Relaxed crystal structures

MnNb3Se6 (P6322), relaxed in r2SCAN:
{"group": "P6_322", "cell": {"a": 6.076, "c": 13.158}, "sites": [["Mn", "2c", "1/3", "2/3", 0.25], ["Nb", "2a", 0, 0, 0], ["Nb", "4f", "1/3", "2/3", 0.0008], ["Se", "12i", 0.006, 0.3337, 0.8744]]}

NbMnFeCo (F-43m), relaxed in r2SCAN:
{"group": "F-43m", "cell": {"a": 5.928}, "sites": [["Mn", "4a", 0, 0, 0], ["Nb", "4b", 0.5, 0.5, 0.5], ["Co", "4c", 0.25, 0.25, 0.25], ["Fe", "4d", 0.75, 0.75, 0.75]]}

TiNbMn2Co4 (P4/mmm), relaxed in r2SCAN:
{"group": "P4/mmm", "cell": {"a": 4.187, "c": 5.888}, "sites": [["Nb", "1a", 0, 0, 0], ["Ti", "1d", 0.5, 0.5, 0.5], ["Mn", "1c", 0.5, 0.5, 0], ["Mn", "1b", 0, 0, 0.5], ["Co", "4i", 0, 0.5, 0.2532]]}

NbMnB4 (P6/mmm), relaxed in r2SCAN:
{"group": "P6/mmm", "cell": {"a": 3.038, "c": 6.442}, "sites": [["Nb", "1a", 0, 0, 0], ["Mn", "1b", 0, 0, 0.5], ["B", "4h", "1/3", "2/3", 0.2634]]}

NbMnB4 (Immm), relaxed in r2SCAN:
{"group": "Immm", "cell": {"a": 3.024, "b": 5.275, "c": 6.697}, "sites": [["Nb", "2a", 0, 0, 0], ["Mn", "2c", 0.5, 0.5, 0], ["B", "8l", 0, 0.3315, 0.2496]]}

NbMnFe2Co4 (I4/mmm), relaxed in r2SCAN:
{"group": "I4/mmm", "cell": {"a": 5.846, "c": 5.797}, "sites": [["Nb", "2a", 0, 0, 0], ["Mn", "2b", 0, 0, 0.5], ["Fe", "4c", 0, 0.5, 0], ["Co", "8f", 0.25, 0.25, 0.25]]}

TaNbMn2Co4 (P4/mmm), relaxed in r2SCAN:
{"group": "P4/mmm", "cell": {"a": 4.213, "c": 5.953}, "sites": [["Nb", "1a", 0, 0, 0], ["Ta", "1d", 0.5, 0.5, 0.5], ["Mn", "1c", 0.5, 0.5, 0], ["Mn", "1b", 0, 0, 0.5], ["Co", "4i", 0, 0.5, 0.2506]]}
